Relaxed structures from a DFT study of an O vacancy near the interface of Al2O3 on GaN(0001)

They can include metastable forms and reference structures, such as a clean host or a free molecule. Learned potentials proposed many of the starting structures, and made any amorphous part.

A periodic cell (Al52Ga75H4N75O78, charge +1, net moment 1 μB), relaxed in HSE06:
284
Lattice="11.4785 0 0 -0.4415 11.47 0 -0.3313 -0.3754 23.6772" pbc="T T T"
N 0.796 10.069 0.02
N 8.773 2.42 0.136
N 2.541 3.993 0.09
N 10.006 7.81 0.074
N 6.969 8.518 0.123
N 6.55 0.15 0.235
N 0.351 1.67 0.197
N 10.992 4.75 0.167
N 4.734 6.265 0.182
N 3.915 9.363 0.198
N 9.17 10.867 0.246
N 1.697 7.048 0.265
Ga 5.155 1.451 0.688
Ga 2.167 2.183 0.715
Ga 7.364 3.688 0.682
Ga 9.589 6 0.706
Ga 6.558 6.709 0.726
Ga 2.539 10.61 0.75
Ga 10.507 2.987 0.808
Ga 4.319 4.455 0.757
Ga 1.251 5.235 0.833
Ga 3.474 7.577 0.837
Ga 0.3 8.317 0.75
Ga 8.714 9.043 0.807
Ga 5.676 9.806 0.838
Ga 10.975 11.318 0.786
Ga 8.318 0.689 0.855
N 5.187 1.422 2.667
N 2.116 2.189 2.68
N 10.507 2.954 2.741
N 7.401 3.71 2.661
N 4.313 4.473 2.712
N 9.607 6.007 2.681
N 6.537 6.762 2.69
N 0.333 8.309 2.708
N 8.73 9.068 2.745
N 2.538 10.606 2.708
N 10.954 11.36 2.726
N 8.292 0.669 2.773
N 1.236 5.249 2.761
N 3.437 7.554 2.764
N 5.655 9.834 2.761
Ga 3.43 0.919 3.349
Ga 5.641 3.199 3.333
Ga 7.85 5.486 3.336
Ga 4.768 6.26 3.348
Ga 6.513 0.166 3.369
Ga 0.36 1.677 3.367
Ga 8.73 2.462 3.371
Ga 2.554 3.961 3.372
Ga 10.936 4.747 3.368
Ga 1.663 7.041 3.38
Ga 10.053 7.783 3.361
Ga 6.971 8.543 3.377
Ga 3.87 9.345 3.376
Ga 0.786 10.084 3.377
Ga 9.183 10.854 3.38
N 6.515 0.167 5.314
N 3.421 0.921 5.306
N 0.346 1.677 5.321
N 8.734 2.454 5.323
N 5.64 3.209 5.29
N 2.539 3.969 5.326
N 10.934 4.74 5.325
N 7.846 5.502 5.291
N 4.757 6.276 5.302
N 1.657 7.034 5.329
N 10.057 7.792 5.315
N 6.966 8.571 5.323
N 3.865 9.344 5.322
N 0.778 10.086 5.325
N 9.18 10.863 5.329
Ga 5.184 1.433 5.948
Ga 7.402 3.724 5.945
Ga 4.314 4.487 5.927
Ga 6.528 6.782 5.936
Ga 3.426 7.553 5.943
Ga 8.286 0.664 5.957
Ga 2.102 2.187 5.979
Ga 10.504 2.952 5.967
Ga 1.218 5.251 5.973
Ga 9.605 6.011 5.954
Ga 0.338 8.306 5.977
Ga 8.741 9.075 5.959
Ga 5.634 9.854 5.951
Ga 2.536 10.612 5.967
Ga 10.945 11.365 5.98
N -0.082 -0.11 7.937
N 8.283 0.661 7.913
N 5.168 1.441 7.896
N 2.091 2.189 7.944
N 10.508 2.943 7.93
N 7.401 3.729 7.897
N 4.307 4.5 7.874
N 1.206 5.25 7.948
N 9.597 6.011 7.907
N 6.53 6.808 7.883
N 3.414 7.561 7.895
N 0.34 8.301 7.933
N 8.754 9.083 7.911
N 5.623 9.875 7.901
N 2.521 10.615 7.917
Ga 8.727 2.445 8.533
Ga 5.624 3.222 8.509
Ga 2.559 3.976 8.537
Ga 7.827 5.519 8.54
Ga 4.758 6.293 8.481
Ga 6.967 8.611 8.505
Ga 3.854 9.352 8.532
Ga 6.502 0.195 8.559
Ga 3.42 0.913 8.575
Ga 0.333 1.656 8.612
Ga 10.898 4.738 8.565
Ga 1.666 7.041 8.572
Ga 10.056 7.783 8.564
Ga 0.78 10.072 8.609
Ga 9.187 10.873 8.567
N 5.615 3.246 10.447
N 4.766 6.319 10.407
N 6.974 8.674 10.44
N 6.469 0.258 10.516
N 3.395 0.905 10.536
N 8.727 2.456 10.475
N 2.583 3.979 10.507
N 10.861 4.739 10.547
N 7.789 5.53 10.504
N 10.056 7.757 10.519
N 3.839 9.368 10.475
N 9.21 10.892 10.518
N 0.323 1.628 10.613
N 1.683 7.012 10.568
N 0.788 10.009 10.579
Ga 7.381 3.716 11.049
Ga 1.201 5.205 11.031
Ga 2.11 2.196 11.138
Ga 10.459 2.925 11.137
Ga 4.364 4.559 11.068
Ga 6.493 6.877 11.053
Ga 3.476 7.585 11.081
Ga 8.764 9.117 11.063
Ga 5.61 9.93 11.066
Ga 8.27 0.672 11.172
Ga 5.118 1.524 11.189
Ga 9.517 6.025 11.212
Ga 0.325 8.225 11.244
Ga 2.525 10.594 11.219
Ga -0.518 11.262 11.298
H 8.318 0.638 12.714
O 6.547 7.42 12.818
O 7.323 3.374 12.885
O 4.778 4.801 12.913
O 1.018 4.989 12.88
O 3.869 7.528 12.89
O 9.065 8.999 12.903
O 5.286 10.035 12.881
O 4.706 2.001 12.986
O 1.873 2.391 12.979
O 10.408 2.994 13.1
O 8.985 6.175 13.07
O -0.249 10.703 13.115
O 2.529 10.794 13.107
O 0.203 7.834 13.15
Al 8.1 7.729 13.614
Al 0.589 3.452 13.734
Al 5.625 3.349 13.762
Al 5.263 8.427 13.794
Al 8.735 2.925 13.918
Al 4.04 6.09 13.906
Al 0.816 6.371 13.962
Al 10.566 9.211 14.048
Al 4.125 10.937 13.987
Al 2.986 2.338 14.392
Al 1.123 11.064 14.353
O 2.433 6.19 14.74
O 8.685 1.357 14.771
Al 9.328 5.759 14.768
O 6.951 8.657 14.83
O 5.585 0.513 15.001
O 4.17 3.595 14.998
O -0.351 5.419 14.971
O 9.593 7.645 15.044
O 4.275 9.455 15.002
O 5.089 6.869 15.067
O 0.464 0.741 15.239
O 3.137 0.691 15.172
O 6.709 3.039 15.245
O 8.994 4.083 15.199
O 9.436 10.267 15.242
O 1.442 3.09 15.276
O 0.637 9.53 15.284
Al 10.182 0.53 15.402
Al 7.051 1.233 15.6
O 7.6 6.012 15.714
Al 7.905 9.722 15.897
Al 6.493 7.361 16.113
Al 7.501 4.292 16.34
Al 4.544 0.864 16.497
Al 2.482 6.526 16.473
Al 0.679 2.067 16.614
O 7.261 11.16 16.558
Al 4.354 3.971 16.721
Al 4.1 9.197 16.692
O 10.361 1.6 16.799
Al -0.215 5.304 16.771
O 0.776 6.761 16.844
Al 9.517 7.74 16.831
O 2.671 8.221 16.855
Al 0.913 8.834 16.918
O 7.924 8.381 17.076
O 6.17 1.489 17.215
O 3.829 2.374 17.271
O 5.934 4.541 17.398
O 3.22 5.223 17.393
O 9.759 6.097 17.368
O 5.36 8.078 17.372
O 0.109 3.723 17.486
O 4.03 10.793 17.478
O 10.676 8.784 17.609
O 8.559 3.948 17.833
Al 9.551 2.531 18.024
Al 7.155 0.401 18.079
O 1.523 1.447 18.133
O 1.536 9.808 18.439
O 8.504 1.24 18.74
Al 3.276 2.307 18.94
Al 9.082 5.439 18.958
Al 5.094 7.686 19.082
Al 1.549 -0.038 19.158
Al 5.868 4.628 19.225
Al 10.271 9.323 19.281
O 5.936 10.831 19.273
O -0.618 11.044 19.303
Al 0.359 3.491 19.367
O 2.179 3.695 19.352
Al 2.94 5.335 19.371
O 4.652 6.018 19.404
O 1.719 6.666 19.449
O 3.792 8.852 19.425
O 8.678 10.174 19.364
Al 4.117 10.682 19.365
O 10.585 2.24 19.452
O 10.797 5.007 19.518
Al 9.882 0.54 19.642
O 3.394 0.6 19.586
Al 1.99 8.477 19.646
O 4.836 3.221 19.686
O 7.51 5.145 19.873
O 9.562 7.2 19.865
Al 7.126 9.692 19.861
Al -0.08 6.656 19.997
O 6.553 8.067 19.967
O 0.189 8.495 20.112
O 1.6 -0.278 21.118
O 0.586 3.554 21.311
O 3.003 5.165 21.307
O 4.012 10.666 21.337
O 9.32 0.639 21.38
O 6.943 2.686 21.434
O 2.087 8.68 21.467
O 3.422 2.284 21.57
Al 5.175 3.004 21.589
O 9.159 3.8 21.59
O 5.654 4.799 21.554
O 10.067 9.345 21.622
O 7.219 9.795 21.63
Al 3.157 0.459 21.686
Al 7.462 4.553 21.655
O -0.462 6.278 21.723
O 4.818 7.676 21.728
Al 9.65 7.508 21.808
Al 0.517 9.608 21.764
Al 2.254 3.642 21.881
Al 6.611 8.101 21.897
Al 8.523 2.143 21.956
Al 10.736 4.506 21.98
Al 4.411 5.948 22.01
Al 3.683 9.048 22.028
Al 8.778 10.476 22.109
H 6.245 -0.292 22.896
H 0.011 1.294 22.856
H 1.352 6.659 22.925
N 7.534 5.071 23.608
N 3.09 0.495 23.656
N 5.264 2.829 23.651

A periodic cell (Al52Ga75H4N75O78, charge +1, net moment 1 μB), relaxed in HSE06:
284
Lattice="11.4785 0 0 -0.4415 11.47 0 -0.3313 -0.3754 23.6772" pbc="T T T"
N 0.799 10.121 0.041
N 8.713 2.498 0.111
N 2.515 4.027 0.061
N 10.899 4.816 0.092
N 6.53 0.206 0.236
N 0.316 1.722 0.189
N 4.777 6.272 0.174
N 1.685 7.082 0.25
N 6.948 8.607 0.219
N 3.902 9.382 0.18
N 10.081 7.891 0.342
N 9.153 10.915 0.278
Ga 5.135 1.492 0.682
Ga 2.145 2.216 0.695
Ga 2.545 10.65 0.739
Ga 10.46 3.036 0.773
Ga 7.29 3.615 0.772
Ga 4.293 4.487 0.761
Ga 1.215 5.263 0.777
Ga 3.474 7.598 0.814
Ga 5.643 9.879 0.847
Ga 10.964 11.363 0.795
Ga 8.296 0.731 0.855
Ga 9.695 6.105 0.859
Ga 6.466 6.888 0.864
Ga 0.376 8.408 0.854
Ga 8.689 9.12 0.907
N 5.179 1.467 2.668
N 2.106 2.223 2.665
N 10.493 2.996 2.717
N 7.387 3.749 2.701
N 4.294 4.513 2.717
N 1.213 5.283 2.723
N 3.436 7.581 2.75
N 2.539 10.643 2.705
N 10.95 11.397 2.737
N 8.282 0.716 2.777
N 9.607 6.042 2.77
N 6.521 6.813 2.775
N 0.361 8.355 2.784
N 8.721 9.119 2.825
N 5.637 9.885 2.78
Ga 3.423 0.955 3.346
Ga 6.5 0.212 3.383
Ga 0.352 1.716 3.359
Ga 8.736 2.493 3.394
Ga 5.609 3.233 3.358
Ga 2.532 3.995 3.36
Ga 10.945 4.76 3.402
Ga 7.837 5.525 3.381
Ga 4.737 6.288 3.385
Ga 1.67 7.061 3.398
Ga 10.064 7.848 3.413
Ga 6.956 8.617 3.433
Ga 3.859 9.378 3.383
Ga 0.797 10.141 3.411
Ga 9.181 10.912 3.411
N 6.515 0.2 5.323
N 3.42 0.952 5.3
N 0.343 1.709 5.312
N 8.737 2.486 5.333
N 5.637 3.241 5.301
N 2.533 3.999 5.313
N 10.939 4.765 5.341
N 7.846 5.532 5.316
N 4.754 6.304 5.322
N 1.662 7.054 5.34
N 10.061 7.824 5.349
N 3.861 9.37 5.327
N 0.781 10.124 5.347
N 6.964 8.607 5.361
N 9.182 10.9 5.35
Ga 4.305 4.514 5.936
Ga 11.389 -0.068 5.999
Ga 8.285 0.694 5.974
Ga 5.18 1.46 5.957
Ga 2.1 2.215 5.975
Ga 10.509 2.977 5.986
Ga 7.402 3.753 5.962
Ga 1.223 5.275 5.995
Ga 9.61 6.04 5.976
Ga 6.527 6.812 5.961
Ga 3.426 7.583 5.963
Ga 0.347 8.337 5.993
Ga 8.745 9.111 5.988
Ga 5.627 9.887 5.97
Ga 2.541 10.645 5.98
N -0.076 -0.086 7.947
N 8.292 0.68 7.918
N 5.173 1.459 7.896
N 2.094 2.209 7.929
N 10.519 2.963 7.936
N 7.411 3.751 7.9
N 4.311 4.521 7.87
N 9.606 6.031 7.916
N 6.54 6.824 7.896
N 3.425 7.584 7.903
N 0.348 8.322 7.94
N 8.764 9.103 7.929
N 5.63 9.893 7.909
N 2.531 10.638 7.922
N 1.216 5.27 7.957
Ga 8.737 2.464 8.537
Ga 5.631 3.243 8.504
Ga 2.569 3.986 8.541
Ga 4.767 6.31 8.491
Ga 6.977 8.628 8.52
Ga 3.862 9.374 8.542
Ga 6.511 0.213 8.559
Ga 3.419 0.94 8.58
Ga 0.348 1.677 8.627
Ga 10.904 4.758 8.579
Ga 7.841 5.539 8.559
Ga 1.677 7.066 8.577
Ga 10.066 7.799 8.586
Ga 0.788 10.093 8.614
Ga 9.194 10.891 8.584
N 5.629 3.258 10.425
N 4.784 6.325 10.409
N 6.99 8.675 10.447
N 6.49 0.256 10.503
N 3.396 0.929 10.528
N 8.744 2.467 10.466
N 2.602 3.98 10.495
N 10.879 4.752 10.548
N 7.814 5.54 10.515
N 10.071 7.761 10.534
N 3.855 9.383 10.476
N 9.219 10.895 10.528
N 0.344 1.64 10.614
N 1.701 7.035 10.554
N 0.801 10.024 10.575
Ga 7.392 3.725 11.038
Ga 1.228 5.222 10.995
Ga 10.478 2.935 11.132
Ga 4.378 4.562 11.063
Ga 6.513 6.877 11.066
Ga 3.494 7.595 11.08
Ga 8.776 9.117 11.09
Ga 5.633 9.93 11.061
Ga 8.284 0.687 11.165
Ga 5.144 1.522 11.156
Ga 2.121 2.217 11.185
Ga 0.341 8.241 11.247
Ga 2.538 10.616 11.201
Ga 9.537 6.028 11.261
Ga -0.507 11.276 11.298
H 8.335 0.67 12.705
O 1.119 5.026 12.823
O 6.593 7.393 12.829
O 4.778 1.92 12.93
O 7.314 3.35 12.851
O 4.784 4.775 12.907
O 3.899 7.514 12.877
O 9.085 8.968 12.917
O 5.335 10.002 12.874
O 1.829 2.444 13.022
O 10.404 2.995 13.064
O 9.042 6.145 13.118
O -0.24 10.71 13.096
O 2.558 10.823 13.083
O 0.238 7.849 13.15
Al 5.603 3.286 13.718
Al 8.152 7.678 13.652
Al 0.519 3.587 13.769
Al 5.307 8.393 13.799
Al 8.727 2.878 13.856
Al 4.056 6.077 13.896
Al 0.862 6.378 13.921
Al 4.162 10.896 13.935
Al 10.582 9.197 14.062
Al 1.141 11.113 14.307
Al 2.847 2.363 14.484
O 2.455 6.193 14.741
O 8.677 1.323 14.757
O -0.268 5.224 14.799
O 6.98 8.623 14.844
Al 9.359 5.735 14.884
O 5.548 0.459 15.003
O 4.109 3.56 14.954
O 4.262 9.422 14.97
O 8.967 4.026 15.125
O 5.096 6.865 15.055
O 9.66 7.624 15.087
O 3.066 0.719 15.197
O 0.45 0.762 15.201
O 6.66 2.948 15.188
O 0.722 9.598 15.227
O 9.463 10.247 15.216
O 1.367 3.132 15.338
Al 10.174 0.501 15.368
Al 7.037 1.159 15.579
O 7.547 5.948 15.66
Al 7.98 9.637 15.925
Al 6.517 7.326 16.113
Al 7.463 4.209 16.217
Al 4.516 0.827 16.483
Al 2.451 6.502 16.483
O 7.263 11.081 16.548
Al 0.645 1.99 16.634
Al -0.102 5.077 16.59
Al 4.288 3.937 16.663
Al 4.093 9.159 16.657
O 10.354 1.472 16.829
O 0.764 6.545 16.836
O 9.774 5.815 16.913
O 2.618 8.215 16.852
Al 0.984 9.054 16.878
Al 9.635 7.608 16.991
O 7.989 8.275 17.068
O 6.155 1.424 17.198
O 5.878 4.494 17.249
O 3.801 2.347 17.254
O 3.202 5.19 17.4
O 5.346 8.054 17.352
O 10.77 8.9 17.43
O 0.06 3.598 17.515
O 3.99 10.749 17.466
O 8.517 3.798 17.701
Al 9.526 2.424 18.015
Al 7.134 0.329 18.065
O 1.524 1.418 18.15
O 1.551 9.841 18.47
Al 9.089 5.351 18.581
O 8.484 1.153 18.748
Al 3.233 2.293 18.92
Al 5.819 4.617 19.021
O 9.697 7.181 18.96
Al 5.084 7.679 19.066
Al 10.278 9.32 19.099
Al 1.531 -0.036 19.209
O 5.912 10.761 19.257
O -0.637 11.037 19.294
Al 0.29 3.469 19.381
O 2.125 3.674 19.396
Al 2.918 5.318 19.372
O 4.648 6 19.387
O 3.746 8.799 19.446
O 8.689 10.107 19.415
Al 4.091 10.642 19.362
O 10.534 2.202 19.488
O 10.65 4.937 19.497
O 7.469 5.204 19.475
O 1.65 6.63 19.454
O 3.39 0.597 19.605
O 4.79 3.28 19.625
Al 9.848 0.496 19.692
Al 1.93 8.438 19.651
Al -0.224 6.669 19.826
O 6.514 8.058 19.949
Al 7.111 9.656 19.9
O 0.095 8.504 20.071
O 1.573 -0.289 21.134
Al 7.593 5.129 21.246
O 6.683 2.029 21.34
O 0.507 3.629 21.321
O 3.085 5.135 21.304
O 3.968 10.62 21.326
O 9.295 0.629 21.424
Al 5.223 2.939 21.484
O 2.025 8.642 21.472
O 3.416 2.292 21.557
O 8.876 3.855 21.554
O 5.858 4.722 21.569
O 10.818 6.337 21.573
Al 3.161 0.457 21.66
O 7.234 9.718 21.668
Al 2.228 3.652 21.83
O 4.833 7.63 21.762
O 10.03 9.237 21.779
Al 0.459 9.581 21.765
Al 8.293 2.121 21.888
Al 10.553 4.547 21.852
Al 6.657 7.999 21.935
Al 4.532 5.88 21.975
N 7.964 6.71 21.967
Al 3.662 8.994 21.992
Al 8.761 10.452 22.131
Al 9.587 7.476 22.178
H -0.038 1.325 22.847
H 6.229 -0.213 22.894
H 1.337 6.749 22.909
N 3.083 0.536 23.648
N 5.252 2.893 23.672

A periodic cell (Al52Ga75H4N75O78), relaxed in HSE06:
284
Lattice="11.4785 0 0 -0.4415 11.47 0 -0.3313 -0.3754 23.6772" pbc="T T T"
N 8.702 2.524 0.124
N 2.507 4.03 0.072
N 10.877 4.823 0.118
N 0.798 10.105 0.054
N 6.535 0.185 0.244
N 0.319 1.716 0.198
N 4.806 6.266 0.188
N 6.958 8.551 0.222
N 3.908 9.373 0.186
N 1.697 7.075 0.261
N 10.058 7.848 0.346
N 9.147 10.919 0.291
Ga 5.168 1.51 0.678
Ga 2.15 2.214 0.698
Ga 7.348 3.827 0.749
Ga 2.552 10.642 0.743
Ga 10.455 3.036 0.776
Ga 4.301 4.486 0.758
Ga 1.189 5.267 0.788
Ga 9.499 6.044 0.839
Ga 6.613 6.736 0.842
Ga 3.504 7.58 0.819
Ga 5.665 9.836 0.846
Ga 10.962 11.355 0.8
Ga 8.289 0.761 0.856
Ga 0.354 8.373 0.854
Ga 8.687 9.104 0.9
N 5.183 1.464 2.669
N 2.108 2.218 2.671
N 10.494 2.991 2.725
N 7.39 3.751 2.725
N 4.297 4.507 2.721
N 1.214 5.278 2.735
N 2.542 10.639 2.71
N 10.952 11.392 2.744
N 8.284 0.715 2.783
N 9.603 6.035 2.79
N 6.526 6.805 2.793
N 3.439 7.575 2.758
N 0.36 8.349 2.788
N 8.723 9.114 2.826
N 5.641 9.877 2.782
Ga 3.429 0.952 3.341
Ga 5.624 3.232 3.35
Ga 6.504 0.206 3.375
Ga 0.35 1.714 3.358
Ga 8.726 2.498 3.389
Ga 2.537 3.993 3.357
Ga 10.937 4.766 3.396
Ga 7.838 5.52 3.407
Ga 4.753 6.286 3.377
Ga 1.673 7.056 3.395
Ga 10.06 7.829 3.402
Ga 6.956 8.596 3.423
Ga 3.865 9.371 3.379
Ga 0.797 10.132 3.405
Ga 9.178 10.905 3.403
N 6.516 0.196 5.323
N 3.421 0.948 5.301
N 0.345 1.705 5.316
N 8.738 2.482 5.339
N 5.637 3.236 5.305
N 2.535 3.995 5.317
N 10.941 4.76 5.347
N 7.847 5.528 5.346
N 4.753 6.3 5.326
N 1.663 7.051 5.343
N 3.863 9.366 5.329
N 0.783 10.119 5.348
N 10.062 7.821 5.352
N 6.965 8.603 5.364
N 9.183 10.896 5.351
Ga 4.307 4.51 5.932
Ga 11.389 -0.072 5.992
Ga 8.286 0.691 5.968
Ga 5.182 1.457 5.952
Ga 2.101 2.212 5.97
Ga 10.509 2.974 5.982
Ga 7.402 3.746 5.963
Ga 1.223 5.271 5.99
Ga 9.613 6.037 5.976
Ga 6.525 6.811 5.961
Ga 3.428 7.578 5.958
Ga 0.345 8.333 5.987
Ga 8.745 9.106 5.981
Ga 5.631 9.883 5.963
Ga 2.542 10.641 5.974
N -0.076 -0.089 7.946
N 8.292 0.676 7.918
N 5.173 1.456 7.896
N 2.095 2.207 7.929
N 10.519 2.96 7.94
N 7.41 3.746 7.908
N 4.31 4.518 7.873
N 9.608 6.029 7.923
N 6.538 6.823 7.903
N 3.425 7.581 7.904
N 0.348 8.32 7.94
N 8.764 9.1 7.929
N 5.63 9.891 7.908
N 2.531 10.635 7.921
N 1.216 5.267 7.959
Ga 8.738 2.46 8.535
Ga 5.63 3.24 8.502
Ga 2.569 3.984 8.538
Ga 4.766 6.307 8.489
Ga 6.976 8.626 8.516
Ga 3.862 9.372 8.537
Ga 6.511 0.209 8.554
Ga 3.419 0.936 8.575
Ga 0.348 1.674 8.622
Ga 10.905 4.755 8.578
Ga 7.841 5.537 8.555
Ga 1.676 7.063 8.573
Ga 10.066 7.797 8.583
Ga 0.788 10.09 8.609
Ga 9.194 10.888 8.579
N 5.627 3.256 10.426
N 4.782 6.323 10.41
N 6.989 8.675 10.447
N 6.489 0.254 10.501
N 3.396 0.927 10.527
N 8.744 2.464 10.467
N 2.601 3.978 10.496
N 7.813 5.539 10.516
N 10.07 7.76 10.534
N 3.854 9.381 10.474
N 9.218 10.893 10.526
N 0.344 1.637 10.614
N 10.878 4.75 10.55
N 1.7 7.033 10.554
N 0.801 10.022 10.572
Ga 7.39 3.723 11.034
Ga 1.227 5.22 10.994
Ga 10.478 2.933 11.131
Ga 4.376 4.56 11.062
Ga 6.512 6.877 11.064
Ga 3.492 7.593 11.076
Ga 8.774 9.115 11.087
Ga 5.631 9.929 11.06
Ga 8.283 0.683 11.162
Ga 5.143 1.52 11.153
Ga 2.12 2.215 11.183
Ga 0.34 8.239 11.245
Ga 2.538 10.614 11.197
Ga 9.535 6.027 11.262
Ga -0.508 11.273 11.294
H 8.331 0.663 12.703
O 7.311 3.349 12.848
O 1.12 5.025 12.824
O 6.589 7.396 12.827
O 4.781 1.914 12.929
O 4.777 4.773 12.909
O 3.894 7.516 12.875
O 9.082 8.968 12.914
O 5.328 10.007 12.873
O 1.83 2.443 13.021
O 10.403 2.993 13.065
O 9.04 6.147 13.12
O -0.244 10.706 13.092
O 2.553 10.823 13.079
O 0.236 7.846 13.15
Al 5.6 3.283 13.719
Al 8.147 7.679 13.651
Al 0.519 3.586 13.771
Al 5.302 8.398 13.799
Al 8.724 2.88 13.855
Al 4.052 6.081 13.895
Al 0.858 6.376 13.923
Al 4.155 10.905 13.938
Al 10.576 9.194 14.063
Al 1.137 11.111 14.301
Al 2.845 2.36 14.485
O 2.452 6.197 14.742
O 8.676 1.325 14.754
O -0.268 5.22 14.8
O 6.976 8.629 14.84
Al 9.356 5.74 14.89
O 5.549 0.461 15.006
O 4.111 3.551 14.956
O 5.095 6.871 15.048
O 4.256 9.427 14.97
O 8.962 4.03 15.119
O 9.661 7.631 15.084
O 3.069 0.714 15.191
O 0.449 0.764 15.193
O 6.663 2.948 15.184
O 0.717 9.601 15.224
O 9.457 10.251 15.21
O 1.369 3.127 15.336
Al 10.173 0.502 15.365
Al 7.039 1.16 15.582
O 7.538 5.949 15.654
Al 7.977 9.64 15.925
Al 6.514 7.331 16.112
Al 7.459 4.21 16.219
Al 4.518 0.83 16.489
Al 2.442 6.505 16.486
Al 0.647 1.987 16.637
Al -0.11 5.075 16.596
O 7.264 11.085 16.55
Al 4.284 3.936 16.668
Al 4.085 9.164 16.659
O 10.355 1.467 16.826
O 0.754 6.545 16.835
O 2.606 8.221 16.844
O 9.764 5.819 16.894
Al 0.978 9.07 16.882
Al 9.637 7.615 16.999
O 7.985 8.274 17.059
O 6.159 1.429 17.198
O 3.8 2.346 17.26
O 5.876 4.489 17.251
O 5.337 8.056 17.341
O 3.197 5.19 17.39
O 10.762 8.921 17.426
O 0.054 3.59 17.507
O 3.988 10.754 17.465
O 8.525 3.797 17.688
Al 9.54 2.429 18.014
Al 7.139 0.339 18.071
O 1.522 1.41 18.142
O 1.545 9.849 18.47
Al 9.087 5.356 18.571
O 8.492 1.162 18.745
Al 3.249 2.305 18.939
O 9.702 7.19 18.934
Al 5.816 4.619 19.03
Al 5.075 7.686 19.061
Al 10.273 9.328 19.106
Al 1.53 -0.029 19.216
O 5.908 10.782 19.261
O -0.64 11.043 19.305
Al 0.289 3.485 19.389
O 2.122 3.68 19.388
Al 2.921 5.321 19.384
O 4.643 6.005 19.367
O 3.736 8.807 19.429
O 8.682 10.116 19.411
Al 4.089 10.648 19.37
O 10.542 2.209 19.49
O 10.661 4.955 19.452
O 7.471 5.201 19.454
O 1.656 6.635 19.451
O 3.389 0.602 19.606
O 4.783 3.285 19.63
Al 9.846 0.506 19.705
Al 1.926 8.444 19.654
Al -0.225 6.671 19.822
O 6.496 8.086 19.93
Al 7.104 9.673 19.911
O 0.091 8.504 20.066
O 1.575 -0.284 21.142
Al 7.607 5.16 21.232
O 6.69 2.042 21.327
O 0.505 3.655 21.321
O 3.095 5.136 21.309
O 3.964 10.617 21.325
O 9.291 0.637 21.432
Al 5.235 2.952 21.526
O 8.883 3.872 21.548
O 5.868 4.742 21.548
O 2.024 8.649 21.471
O 3.412 2.298 21.56
O 10.829 6.334 21.567
Al 3.163 0.46 21.676
O 7.227 9.732 21.675
Al 2.226 3.661 21.849
O 4.832 7.632 21.751
O 10.039 9.252 21.785
Al 0.459 9.588 21.782
Al 8.29 2.14 21.91
Al 10.552 4.556 21.901
N 7.991 6.759 21.868
Al 6.667 8 21.938
Al 4.54 5.884 22
Al 3.663 8.991 22.002
Al 8.758 10.458 22.146
Al 9.593 7.478 22.179
H 6.24 -0.234 22.902
H -0.037 1.318 22.857
H 1.346 6.738 22.92
N 3.096 0.535 23.656
N 5.28 2.909 23.671
